Relaxed surfaces of CuAlO2 (R-3m)

Miller indices refer to the conventional cell with roughly a = 2.9 Å, c = 17.0 Å. A slab's termination, or an adsorbate's site, needn't be the most stable one. Unless it was free, the lattice is the bulk crystal's, which may come from another functional.

A (01-12) slab (7 Al, 7 Cu and 14 O atoms), relaxed in r2SCAN:
28
Lattice="2.8448 0 0 0 5.8815 0 0 0 29.3732" pbc="T T F"
O 0 2.761 7.107
Cu 0 4.547 7.605
Al 1.422 1.795 7.679
O 0 0.494 8.021
O 1.422 2.046 9.502
Al 0 0.876 9.948
Cu 1.422 3.838 9.985
O 1.422 5.623 10.461
O 0 1.342 11.807
Al 1.422 0.199 12.324
Cu 0 3.131 12.323
O 0 4.921 12.836
O 1.422 0.655 14.171
Cu 1.422 2.442 14.687
Al 0 5.382 14.687
O 1.422 4.229 15.202
O 0 5.844 16.537
Al 1.422 4.684 17.049
Cu 0 1.752 17.05
O 0 3.541 17.566
O 1.422 5.142 18.912
Cu 1.422 1.046 19.388
Al 0 4.007 19.425
O 1.422 2.837 19.871
O 0 4.389 21.352
Al 1.422 3.088 21.694
Cu 0 0.337 21.769
O 0 2.122 22.266
